Relaxed structures from a DFT study of an adatom of Bi on free-standing monolayer InSe

They can include metastable forms and reference structures, such as a clean host or a free molecule. Learned potentials proposed many of the starting structures, and made any amorphous part.

A slab (BiIn72Se72, charge -2, net moment 1 μB), relaxed in HSE06:
145
Lattice="24.2335 0 0 -12.1167 20.9868 0 0 0 21" pbc="T T F"
Se 16.171 2.419 6.417
Se 1.952 19.765 6.418
Se 12.12 2.33 6.536
Se -0.019 2.336 6.604
Se 4.024 2.334 6.586
Se 8.068 2.333 6.555
Se -2.026 5.813 6.611
Se 2.011 5.831 6.597
Se 6.049 5.836 6.576
Se 10.091 5.838 6.555
Se 18.186 5.837 6.588
Se 14.127 5.859 6.551
Se -4.035 9.328 6.594
Se 0 9.328 6.604
Se 4.034 9.335 6.598
Se 8.069 9.341 6.586
Se 12.107 9.346 6.571
Se 16.155 9.34 6.576
Se -6.062 12.828 6.589
Se -2.017 12.823 6.595
Se 2.031 12.84 6.612
Se 6.045 12.84 6.605
Se 10.086 12.848 6.598
Se 14.124 12.838 6.596
Se -8.095 16.328 6.596
Se -4.05 16.318 6.577
Se 0 16.31 6.589
Se 12.09 16.339 6.625
Se -10.122 19.82 6.597
Se -6.079 19.82 6.571
Se -2.05 19.815 6.551
Se 20.181 2.277 6.692
Se 4.08 16.362 6.694
Se 8.035 16.372 6.705
Se 10.033 19.834 6.705
Se 5.976 19.869 6.679
In 8.07 0 7.814
In 2.006 3.495 7.85
In 6.058 3.497 7.822
In 10.109 3.491 7.794
In 14.178 3.487 7.761
In 18.117 3.485 7.834
In 4.035 6.998 7.842
In 8.079 6.997 7.822
In 12.113 7.003 7.814
In 16.151 6.996 7.82
In 10.093 10.508 7.835
In 14.131 10.496 7.833
In 18.173 10.493 7.84
In -4.04 13.994 7.84
In 16.151 13.994 7.845
In -6.063 17.492 7.833
In -2.022 17.493 7.82
In 2.001 17.547 7.836
In -8.092 20.984 7.835
In 0.03 20.957 7.761
In 24.216 0.009 7.868
In 15.934 0.129 7.879
In 22.197 3.484 7.885
In -0.01 6.991 7.855
In 20.189 6.994 7.854
In -2.023 10.495 7.853
In 2.018 10.505 7.856
In 6.054 10.507 7.851
In -0.001 13.998 7.855
In 4.042 14.013 7.887
In 8.062 14.003 7.869
In 12.106 14.001 7.862
In 10.087 17.496 7.928
In 14.122 17.495 7.862
In 6.04 17.605 7.993
In 7.968 20.946 7.993
In 4.054 -0.002 10.637
In 8.099 -0.001 10.613
In 14.198 3.434 10.567
In 6.07 3.495 10.624
In 10.119 3.485 10.594
In 18.124 3.466 10.644
In 4.039 6.996 10.644
In 8.087 6.987 10.624
In 12.129 6.978 10.613
In 16.151 6.982 10.622
In 10.107 10.481 10.637
In 14.139 10.483 10.636
In 18.175 10.487 10.643
In -8.073 13.989 10.647
In -4.033 13.995 10.643
In -6.048 17.492 10.636
In -2.01 17.501 10.623
In 2.021 17.549 10.646
In 0.085 20.965 10.567
In 0.024 0.01 10.664
In 2.017 3.498 10.653
In 22.203 3.478 10.683
In -0.007 6.991 10.658
In 20.186 6.986 10.654
In -2.023 10.496 10.655
In 2.02 10.502 10.658
In 6.057 10.496 10.654
In 0.004 14.003 10.655
In 4.051 14.012 10.685
In 8.081 13.967 10.666
In 12.12 13.986 10.666
In -10.091 17.489 10.666
In 10.114 17.479 10.726
In 4.343 20.809 10.694
In 6.06 17.606 10.817
In 7.98 20.927 10.817
Se 12.141 2.318 11.813
Se 14.135 5.795 11.842
Se -1.991 19.84 11.842
Se 0.014 2.339 11.93
Se 4.053 2.334 11.887
Se 8.096 2.333 11.864
Se 16.145 2.292 11.885
Se 20.167 2.35 11.931
Se -2.024 5.83 11.916
Se 2.024 5.833 11.904
Se 6.066 5.826 11.883
Se 10.105 5.814 11.864
Se 18.164 5.823 11.885
Se -4.042 9.326 11.904
Se -0.001 9.328 11.906
Se 4.038 9.323 11.905
Se 8.083 9.315 11.887
Se 12.123 9.306 11.883
Se 16.155 9.316 11.887
Se -6.052 12.822 11.895
Se -2.019 12.829 11.904
Se 2.017 12.83 11.917
Se 6.059 12.81 11.931
Se 10.11 12.796 11.911
Se 14.147 12.811 11.9
Se -8.06 16.321 11.899
Se -4.029 16.329 11.887
Se -0.001 16.336 11.886
Se 4.01 16.339 11.934
Se 12.151 16.303 11.946
Se -10.065 19.825 11.911
Se -6.037 19.826 11.883
Se 2.046 19.85 11.886
Se 8.108 16.265 11.956
Se 10.164 19.824 11.955
Se 6.392 19.629 12.543
Bi 8.076 18.658 14.583

A slab (BiIn72Se72, charge +2, net moment 1 μB), relaxed in HSE06:
145
Lattice="24.2335 0 0 -12.1167 20.9868 0 0 0 21" pbc="T T F"
Se 4.045 2.336 6.642
Se 8.08 2.337 6.64
Se 12.115 2.337 6.64
Se 16.15 2.336 6.643
Se 0.008 2.353 6.616
Se 20.187 2.355 6.613
Se -2.019 5.825 6.633
Se 2.032 5.827 6.632
Se 6.063 5.83 6.64
Se 10.098 5.83 6.637
Se 14.132 5.83 6.64
Se 18.163 5.827 6.633
Se 4.054 9.319 6.632
Se 8.081 9.324 6.64
Se 12.114 9.324 6.64
Se 16.141 9.319 6.633
Se 6.067 12.817 6.632
Se 10.098 12.819 6.642
Se 14.128 12.817 6.633
Se -8.083 16.326 6.634
Se 4.043 16.326 6.633
Se 8.063 16.306 6.613
Se 12.132 16.306 6.614
Se -10.076 19.817 6.616
Se -6.055 19.833 6.632
Se -2.019 19.839 6.633
Se 2.016 19.833 6.632
Se 6.035 19.817 6.613
Se 10.098 19.821 6.644
Se -4.057 9.308 6.669
Se 0.019 9.308 6.668
Se -6.085 12.82 6.67
Se 2.046 12.82 6.666
Se -4.047 16.35 6.669
Se 0.008 16.349 6.667
Se -2.019 12.826 6.786
In 0.027 0.016 7.817
In 20.166 0.016 7.812
In 10.097 17.457 7.814
In 4.05 0.01 7.89
In 8.079 0.015 7.896
In 12.116 0.015 7.897
In 16.145 0.01 7.889
In 2.033 3.503 7.89
In 6.069 3.504 7.898
In 10.098 3.505 7.897
In 14.126 3.504 7.899
In 18.162 3.502 7.889
In 22.214 3.492 7.876
In 0.012 6.954 7.897
In 4.052 6.99 7.896
In 8.084 6.993 7.897
In 12.111 6.993 7.898
In 16.143 6.989 7.897
In 20.184 6.953 7.897
In -2.019 10.426 7.885
In 2.057 10.473 7.898
In 6.071 10.486 7.896
In 10.098 10.482 7.898
In 14.124 10.486 7.897
In 18.138 10.472 7.898
In -4.097 14.026 7.884
In 0.06 14.026 7.885
In 4.081 14.003 7.896
In 8.081 13.978 7.889
In 12.114 13.978 7.89
In 16.113 14.004 7.897
In -6.09 17.521 7.897
In -2.018 17.532 7.898
In 2.05 17.52 7.896
In 6.063 17.492 7.875
In 14.131 17.492 7.877
In 0.167 0.097 10.612
In 20.028 0.096 10.607
In 10.097 17.297 10.608
In 4.071 0.016 10.695
In 8.082 0.016 10.698
In 12.113 0.016 10.698
In 16.124 0.015 10.694
In -2.019 3.493 10.678
In 2.049 3.519 10.694
In 6.073 3.506 10.697
In 10.098 3.506 10.699
In 14.122 3.506 10.698
In 18.147 3.518 10.695
In 0.011 6.954 10.693
In 4.055 6.992 10.698
In 8.084 6.993 10.699
In 12.111 6.992 10.7
In 16.14 6.992 10.699
In 20.185 6.953 10.693
In -2.019 10.426 10.707
In 2.056 10.474 10.697
In 6.07 10.482 10.698
In 10.097 10.478 10.697
In 14.125 10.482 10.699
In 18.139 10.472 10.698
In -4.097 14.026 10.708
In 0.06 14.026 10.707
In 4.08 14.003 10.693
In 8.074 13.957 10.693
In 12.12 13.957 10.695
In 16.113 14.004 10.693
In -6.09 17.52 10.693
In -2.018 17.532 10.697
In 2.051 17.519 10.693
In 6.062 17.491 10.677
In 14.132 17.492 10.678
Se 10.096 19.821 11.681
Se -2.019 12.826 11.809
Se -4.055 9.306 11.927
Se 0.017 9.306 11.927
Se -6.085 12.822 11.926
Se 2.047 12.822 11.928
Se -4.049 16.349 11.926
Se 0.011 16.349 11.928
Se 0.008 2.342 11.952
Se 4.046 2.336 11.954
Se 8.08 2.336 11.959
Se 12.115 2.336 11.959
Se 16.149 2.336 11.953
Se 20.188 2.34 11.951
Se -2.019 5.811 11.953
Se 2.032 5.831 11.965
Se 6.063 5.83 11.959
Se 10.097 5.83 11.961
Se 14.132 5.83 11.96
Se 18.164 5.83 11.966
Se 4.053 9.32 11.966
Se 8.08 9.324 11.959
Se 12.115 9.324 11.959
Se 16.142 9.32 11.967
Se 6.064 12.816 11.965
Se 10.097 12.818 11.953
Se 14.13 12.816 11.966
Se -8.095 16.334 11.953
Se 4.056 16.333 11.952
Se 8.074 16.313 11.95
Se 12.12 16.313 11.951
Se -10.085 19.824 11.952
Se -6.052 19.831 11.966
Se -2.019 19.838 11.966
Se 2.014 19.831 11.965
Se 6.048 19.823 11.95
Bi 10.059 19.813 14.387

A slab (BiIn72Se72, charge +2, net moment 1 μB), relaxed in HSE06:
145
Lattice="24.2335 0 0 -12.1167 20.9868 0 0 0 21" pbc="T T F"
Se 0.002 2.435 6.928
Se -8.041 16.292 7.043
Se 8.045 16.292 7.044
Se 12.118 16.265 6.985
Se -10.046 19.783 6.975
Se 10.048 19.782 6.97
Se 4.053 2.34 7.078
Se 8.086 2.329 7.096
Se 12.118 2.326 7.101
Se 16.149 2.329 7.095
Se 20.183 2.341 7.077
Se 6.061 5.828 7.084
Se 10.099 5.821 7.089
Se 14.137 5.821 7.089
Se 18.175 5.828 7.083
Se -2.024 5.859 7.062
Se 2.027 5.859 7.063
Se -4.036 9.332 7.081
Se 0.001 9.344 7.076
Se 4.039 9.333 7.082
Se 8.072 9.316 7.08
Se 12.118 9.311 7.076
Se 16.164 9.316 7.079
Se -6.045 12.815 7.08
Se -2.016 12.831 7.088
Se 2.018 12.831 7.088
Se 6.048 12.815 7.08
Se 10.086 12.797 7.063
Se 14.15 12.797 7.063
Se -4.027 16.322 7.09
Se 0.001 16.328 7.1
Se 4.03 16.322 7.089
Se -6.04 19.819 7.107
Se -2.016 19.821 7.105
Se 2.018 19.821 7.104
Se 6.042 19.819 7.106
In 0 0.047 7.969
In 10.098 17.433 8.199
In 14.138 17.431 8.197
In 4.037 -0.001 8.262
In 20.2 -0.001 8.257
In -2.017 3.531 8.275
In 2.021 3.53 8.276
In 6.086 3.513 8.341
In 18.149 3.513 8.34
In -4.049 7.01 8.334
In 0.001 7.021 8.321
In 4.051 7.011 8.335
In 8.085 6.991 8.342
In 12.118 6.985 8.343
In 16.15 6.991 8.341
In -2.019 10.501 8.34
In 2.021 10.501 8.34
In 6.059 10.485 8.34
In 10.096 10.463 8.33
In 14.139 10.463 8.33
In 18.177 10.484 8.34
In 12.118 13.937 8.288
In -4.032 13.985 8.344
In 0.001 13.992 8.349
In 4.034 13.985 8.343
In 8.07 13.958 8.321
In 16.166 13.958 8.321
In -6.043 17.469 8.331
In 6.045 17.468 8.33
In 8.105 0.012 8.36
In 12.118 0.002 8.362
In 16.131 0.012 8.359
In 10.108 3.501 8.354
In 14.128 3.501 8.354
In -2.012 17.488 8.357
In 2.015 17.488 8.357
In -0.002 0.213 10.736
In 10.113 17.284 10.992
In 14.125 17.281 10.991
In 4.221 0.136 11.081
In 20.015 0.135 11.076
In -2.038 3.548 11.081
In 2.041 3.548 11.083
In 6.106 3.541 11.144
In 18.13 3.541 11.143
In -4.047 7.013 11.135
In 0.001 7.021 11.12
In 4.049 7.013 11.135
In 8.089 6.999 11.144
In 12.118 6.987 11.145
In 16.147 6.998 11.143
In -2.019 10.501 11.141
In 2.021 10.501 11.141
In 6.059 10.486 11.141
In 10.095 10.457 11.131
In 14.141 10.457 11.131
In 18.177 10.485 11.141
In 8.069 13.949 11.124
In 12.118 13.879 11.096
In 16.167 13.948 11.124
In -4.035 13.988 11.144
In 0.001 13.991 11.15
In 4.037 13.988 11.144
In -6.052 17.478 11.127
In 6.055 17.478 11.126
In 8.119 0.017 11.163
In 12.118 0.003 11.164
In 16.117 0.017 11.162
In 10.11 3.505 11.156
In 14.126 3.505 11.156
In -2.016 17.486 11.158
In 2.019 17.486 11.157
Se -10.223 19.793 12.126
Se 10.226 19.793 12.133
Se 0.001 2.301 12.301
Se 12.119 16.265 12.349
Se 8.08 2.34 12.42
Se 12.118 2.332 12.419
Se 16.156 2.34 12.419
Se 4.034 2.374 12.392
Se 20.203 2.373 12.389
Se -2.012 5.829 12.377
Se 2.014 5.829 12.377
Se 6.058 5.845 12.408
Se 10.098 5.832 12.409
Se 14.138 5.832 12.409
Se 18.178 5.845 12.408
Se -4.035 9.329 12.4
Se 0.001 9.329 12.395
Se 4.037 9.33 12.4
Se 8.076 9.324 12.403
Se 12.118 9.32 12.398
Se 16.16 9.323 12.402
Se -6.059 12.822 12.399
Se -2.021 12.828 12.404
Se 2.024 12.828 12.404
Se 6.061 12.823 12.4
Se 10.095 12.802 12.384
Se 14.141 12.802 12.383
Se -8.105 16.32 12.367
Se -4.055 16.327 12.404
Se 0.002 16.322 12.413
Se 4.058 16.327 12.404
Se 8.108 16.321 12.365
Se -6.067 19.822 12.402
Se -2.016 19.816 12.426
Se 2.02 19.816 12.425
Se 6.071 19.822 12.4
Bi 12.122 19.788 14.072

A slab (BiIn72Se72, charge +1, net moment 2 μB), relaxed in HSE06:
145
Lattice="24.2335 0 0 -12.1167 20.9868 0 0 0 21" pbc="T T F"
Se -0.008 2.351 6.65
Se 20.174 2.352 6.647
Se 8.042 16.295 6.647
Se 12.125 16.295 6.646
Se -10.084 19.805 6.649
Se 6.016 19.804 6.648
Se 4.03 2.327 6.683
Se 8.066 2.325 6.681
Se 12.101 2.325 6.681
Se 16.138 2.327 6.685
Se -2.033 5.83 6.681
Se 2.009 5.829 6.679
Se 6.046 5.823 6.681
Se 10.084 5.822 6.682
Se 14.121 5.823 6.682
Se 18.158 5.829 6.68
Se -4.053 9.322 6.681
Se -0.014 9.322 6.681
Se 4.024 9.32 6.681
Se 8.064 9.317 6.681
Se 12.104 9.317 6.681
Se 16.143 9.32 6.682
Se -6.07 12.816 6.681
Se -2.033 12.817 6.681
Se 2.003 12.816 6.68
Se 6.04 12.811 6.679
Se 10.084 12.812 6.684
Se 14.127 12.81 6.68
Se -8.084 16.311 6.68
Se -4.05 16.314 6.681
Se -0.016 16.314 6.68
Se 4.018 16.311 6.681
Se -6.064 19.812 6.679
Se -2.033 19.812 6.681
Se 1.998 19.813 6.68
Se 10.082 19.812 6.681
In 0.017 0.009 7.842
In 20.145 0.012 7.84
In 10.084 17.44 7.839
In 2.017 3.503 7.926
In 6.055 3.496 7.936
In 10.084 3.492 7.937
In 14.112 3.496 7.936
In 18.151 3.504 7.927
In 22.2 3.499 7.911
In -0.009 6.996 7.934
In 4.032 6.992 7.936
In 8.066 6.987 7.937
In 12.101 6.986 7.937
In 16.135 6.992 7.937
In 20.177 6.996 7.934
In -2.033 10.488 7.936
In 2.006 10.486 7.937
In 6.044 10.477 7.936
In 10.084 10.474 7.936
In 14.123 10.477 7.937
In 18.162 10.486 7.937
In -4.051 13.982 7.936
In -0.016 13.982 7.936
In 4.02 13.975 7.933
In 8.058 13.966 7.928
In 12.11 13.967 7.927
In 16.147 13.975 7.934
In -6.062 17.481 7.934
In -2.033 17.481 7.936
In 1.996 17.481 7.933
In 6.036 17.476 7.912
In 14.131 17.476 7.911
In -8.074 20.982 7.926
In -4.046 20.983 7.936
In -0.021 20.983 7.936
In 4.007 20.982 7.928
In 0.171 0.098 10.633
In 19.995 0.1 10.632
In 10.085 17.267 10.631
In 4.066 0 10.73
In 16.102 0 10.732
In 2.033 3.52 10.73
In 6.059 3.498 10.736
In 10.084 3.493 10.737
In 14.108 3.498 10.736
In 18.135 3.521 10.731
In 22.2 3.501 10.711
In -0.01 6.996 10.733
In 4.034 6.995 10.736
In 8.067 6.986 10.737
In 12.1 6.986 10.738
In 16.133 6.994 10.737
In 20.178 6.996 10.733
In -2.033 10.488 10.736
In 2.005 10.486 10.737
In 6.044 10.474 10.736
In 10.084 10.469 10.736
In 14.124 10.474 10.737
In 18.162 10.486 10.737
In 8.052 13.946 10.732
In 12.117 13.946 10.731
In -4.05 13.982 10.736
In -0.016 13.982 10.735
In 4.02 13.976 10.732
In 16.148 13.977 10.733
In -6.063 17.48 10.733
In -2.033 17.481 10.737
In 1.997 17.48 10.732
In 6.036 17.476 10.712
In 14.132 17.476 10.711
In -4.042 20.983 10.736
In -0.024 20.983 10.736
Se 10.081 19.812 11.665
Se -0.007 2.334 11.984
Se 4.03 2.326 11.986
Se 8.066 2.324 11.994
Se 12.101 2.324 11.995
Se 16.138 2.327 11.987
Se 20.176 2.335 11.986
Se -2.033 5.813 11.98
Se 2.009 5.83 11.994
Se 6.046 5.824 11.995
Se 10.083 5.822 11.995
Se 14.121 5.824 11.995
Se 18.159 5.831 11.995
Se -4.051 9.32 11.993
Se -0.015 9.319 11.992
Se 4.024 9.32 11.995
Se 8.063 9.318 11.995
Se 12.104 9.318 11.995
Se 16.144 9.321 11.996
Se -6.071 12.819 11.993
Se -2.033 12.818 11.993
Se 2.005 12.818 11.992
Se 6.038 12.811 11.994
Se 10.084 12.813 11.986
Se 14.129 12.811 11.995
Se -8.099 16.32 11.979
Se -4.053 16.315 11.992
Se -0.013 16.314 11.992
Se 4.033 16.319 11.979
Se 8.059 16.306 11.986
Se 12.11 16.306 11.986
Se -10.098 19.813 11.984
Se -6.063 19.811 11.994
Se -2.033 19.811 11.995
Se 1.996 19.81 11.994
Se 6.033 19.813 11.986
Bi 10.069 19.799 14.354

A slab (BiIn72Se72, charge +1), relaxed in HSE06:
145
Lattice="24.2335 0 0 -12.1167 20.9868 0 0 0 21" pbc="T T F"
Se 0 2.397 6.883
Se 10.081 12.799 6.945
Se 14.152 12.799 6.945
Se 12.117 16.274 6.903
Se -10.071 19.787 6.944
Se 10.071 19.787 6.944
Se 4.042 2.325 6.988
Se 8.078 2.326 6.999
Se 12.117 2.326 7
Se 16.156 2.326 6.999
Se 20.191 2.325 6.988
Se 6.055 5.822 6.977
Se 10.096 5.816 6.981
Se 14.138 5.816 6.981
Se 18.178 5.822 6.977
Se -2.022 5.853 6.955
Se 2.022 5.853 6.955
Se -4.036 9.334 6.969
Se 0 9.347 6.966
Se 4.036 9.334 6.969
Se 8.069 9.312 6.965
Se 12.117 9.308 6.961
Se 16.165 9.312 6.965
Se -6.048 12.82 6.969
Se -2.018 12.838 6.979
Se 2.018 12.838 6.979
Se 6.048 12.82 6.969
Se -8.059 16.305 6.958
Se -4.038 16.331 6.992
Se 0 16.335 6.995
Se 4.038 16.331 6.992
Se 8.059 16.305 6.958
Se -6.062 19.827 7.019
Se -2.023 19.826 7.007
Se 2.023 19.826 7.007
Se 6.062 19.827 7.019
In 0 0.038 8.029
In 4.022 -0.002 8.225
In -2.018 3.526 8.193
In 2.018 3.526 8.193
In 6.066 3.504 8.242
In 10.1 3.497 8.25
In 14.133 3.497 8.25
In 18.167 3.504 8.242
In -4.043 7.007 8.223
In 0 7.018 8.212
In 4.043 7.007 8.223
In 8.079 6.989 8.229
In 12.117 6.985 8.23
In 16.155 6.989 8.229
In -2.021 10.504 8.227
In 2.021 10.504 8.227
In 6.058 10.488 8.224
In 10.094 10.469 8.211
In 14.139 10.47 8.211
In 18.175 10.488 8.224
In 12.117 13.939 8.183
In -4.038 13.991 8.236
In 0 13.998 8.24
In 4.038 13.991 8.235
In 8.074 13.967 8.215
In 16.159 13.967 8.215
In 10.11 17.429 8.163
In 14.124 17.429 8.163
In -6.059 17.477 8.241
In 6.059 17.477 8.241
In 8.095 20.985 8.225
In 8.086 0.006 8.265
In 12.117 0.001 8.26
In 16.147 0.006 8.265
In -2.018 17.491 8.254
In 2.018 17.491 8.254
In 0 0.173 10.805
In 4.117 0.106 11.043
In 20.116 0.106 11.042
In 6.076 3.528 11.043
In 18.158 3.528 11.043
In -2.011 3.555 10.994
In 2.011 3.555 10.994
In -4.045 7.016 11.022
In 0 7.029 11.012
In 4.044 7.016 11.022
In 8.083 6.997 11.03
In 12.117 6.987 11.03
In 16.15 6.998 11.029
In -2.022 10.509 11.027
In 2.022 10.508 11.027
In 6.06 10.489 11.024
In 10.097 10.469 11.011
In 14.137 10.469 11.011
In 18.174 10.489 11.024
In 12.117 13.933 10.984
In -4.042 13.994 11.035
In 0 13.999 11.04
In 4.042 13.994 11.035
In 8.074 13.958 11.017
In 16.16 13.958 11.017
In 10.124 17.33 10.96
In 14.109 17.33 10.96
In -6.07 17.484 11.038
In 6.07 17.483 11.038
In 8.088 0.01 11.066
In 12.117 0.002 11.061
In 16.145 0.01 11.066
In 10.101 3.5 11.051
In 14.133 3.5 11.051
In -2.022 17.491 11.054
In 2.021 17.491 11.054
Se -10.202 19.771 12.122
Se 10.202 19.772 12.122
Se 0 2.352 12.249
Se 8.071 2.342 12.312
Se 12.117 2.335 12.311
Se 16.163 2.342 12.312
Se 4.016 2.391 12.303
Se 20.217 2.391 12.302
Se 6.055 5.848 12.293
Se 10.096 5.833 12.294
Se 14.138 5.833 12.294
Se 18.178 5.848 12.293
Se -2.015 5.855 12.272
Se 2.014 5.855 12.272
Se -4.038 9.337 12.283
Se 0 9.345 12.28
Se 4.038 9.337 12.283
Se 8.078 9.326 12.281
Se 12.117 9.321 12.276
Se 16.155 9.326 12.281
Se -6.06 12.82 12.285
Se -2.023 12.835 12.291
Se 2.023 12.835 12.291
Se 6.06 12.82 12.285
Se 10.1 12.803 12.262
Se 14.133 12.803 12.261
Se -8.096 16.302 12.278
Se -4.055 16.329 12.297
Se 0 16.327 12.305
Se 4.055 16.329 12.297
Se 8.096 16.302 12.278
Se 12.117 16.255 12.291
Se -6.082 19.824 12.309
Se -2.023 19.821 12.318
Se 2.023 19.821 12.318
Se 6.082 19.824 12.309
Bi 12.117 19.764 14.117

A slab (BiIn72Se72, net moment 3 μB), relaxed in HSE06:
145
Lattice="24.2335 0 0 -12.1167 20.9868 0 0 0 21" pbc="T T F"
Se 0.001 2.334 6.272
Se 4.039 2.332 6.274
Se 8.076 2.332 6.269
Se 12.116 2.332 6.264
Se 16.157 2.334 6.263
Se 20.197 2.329 6.275
Se -2.018 5.829 6.274
Se 2.02 5.83 6.275
Se 6.058 5.83 6.274
Se 10.097 5.831 6.27
Se 14.136 5.832 6.267
Se 18.177 5.83 6.27
Se -4.038 9.328 6.273
Se 0.001 9.327 6.275
Se 4.039 9.327 6.276
Se 8.078 9.328 6.275
Se 12.117 9.329 6.272
Se 16.156 9.329 6.272
Se -6.059 12.826 6.274
Se -2.019 12.825 6.273
Se 2.02 12.825 6.274
Se 6.057 12.824 6.273
Se 10.1 12.825 6.274
Se 14.136 12.827 6.277
Se -8.079 16.323 6.277
Se -4.04 16.322 6.272
Se 0 16.322 6.27
Se 4.042 16.323 6.275
Se 8.08 16.323 6.28
Se 12.115 16.324 6.282
Se -10.095 19.819 6.273
Se -6.059 19.82 6.272
Se -2.021 19.82 6.267
Se 2.018 19.818 6.263
Se 6.062 19.819 6.274
Se 10.098 19.819 6.279
In 0.004 0.002 7.526
In 4.039 0 7.527
In 8.078 0 7.522
In 12.117 0 7.517
In 16.153 0.002 7.516
In 20.195 -0.001 7.531
In -2.018 3.498 7.528
In 2.02 3.498 7.528
In 6.059 3.498 7.526
In 10.098 3.498 7.52
In 14.137 3.498 7.517
In 18.175 3.497 7.522
In -4.039 6.996 7.526
In 0 6.996 7.529
In 4.039 6.996 7.529
In 8.078 6.995 7.526
In 12.117 6.996 7.523
In 16.156 6.995 7.522
In -6.058 10.493 7.527
In -2.019 10.493 7.528
In 2.02 10.493 7.529
In 6.058 10.493 7.529
In 10.098 10.493 7.528
In 14.137 10.493 7.527
In -8.077 13.991 7.53
In -4.039 13.991 7.527
In 0 13.991 7.526
In 4.04 13.991 7.528
In 8.078 13.987 7.526
In 12.117 13.991 7.532
In -10.097 17.49 7.532
In -6.058 17.489 7.527
In -2.019 17.489 7.522
In 2.02 17.489 7.522
In 6.06 17.489 7.531
In 10.097 17.49 7.536
In 0.003 0.002 10.325
In 4.04 0 10.327
In 8.078 0 10.322
In 12.116 0 10.316
In 16.153 0.002 10.315
In 20.195 0 10.331
In -2.018 3.498 10.327
In 2.02 3.498 10.328
In 6.059 3.498 10.325
In 10.097 3.498 10.32
In 14.136 3.498 10.316
In 18.174 3.498 10.321
In -4.039 6.996 10.325
In 0.001 6.996 10.328
In 4.039 6.995 10.329
In 8.078 6.995 10.326
In 12.117 6.995 10.322
In 16.156 6.996 10.321
In -6.058 10.493 10.326
In -2.019 10.493 10.327
In 2.02 10.493 10.328
In 6.058 10.492 10.328
In 10.098 10.492 10.327
In 14.136 10.493 10.327
In -8.077 13.991 10.329
In -4.039 13.991 10.326
In 0 13.991 10.325
In 4.04 13.99 10.327
In 8.078 13.988 10.325
In 12.116 13.99 10.331
In -10.096 17.49 10.331
In -6.058 17.489 10.326
In -2.019 17.489 10.321
In 2.019 17.49 10.321
In 6.058 17.489 10.331
In 10.098 17.489 10.336
Se 0.001 2.333 11.581
Se 4.04 2.332 11.58
Se 8.08 2.332 11.576
Se 12.118 2.331 11.57
Se 16.153 2.332 11.572
Se 20.193 2.334 11.579
Se -2.02 5.83 11.58
Se 2.02 5.83 11.582
Se 6.06 5.829 11.58
Se 10.099 5.828 11.576
Se 14.136 5.828 11.573
Se 18.174 5.829 11.576
Se -4.039 9.327 11.58
Se 0 9.328 11.581
Se 4.039 9.327 11.582
Se 8.078 9.326 11.58
Se 12.118 9.325 11.579
Se 16.156 9.326 11.578
Se -6.057 12.825 11.581
Se -2.019 12.826 11.58
Se 2.019 12.826 11.58
Se 6.058 12.824 11.581
Se 10.097 12.823 11.582
Se 14.137 12.824 11.583
Se -8.076 16.323 11.582
Se -4.037 16.324 11.578
Se 0 16.324 11.576
Se 4.037 16.323 11.58
Se 8.077 16.319 11.589
Se 12.118 16.322 11.586
Se -10.095 19.823 11.582
Se -6.056 19.821 11.579
Se -2.018 19.822 11.573
Se 2.018 19.823 11.572
Se 6.053 19.824 11.582
Se 10.1 19.824 11.589
Bi 8.108 18.639 14.737
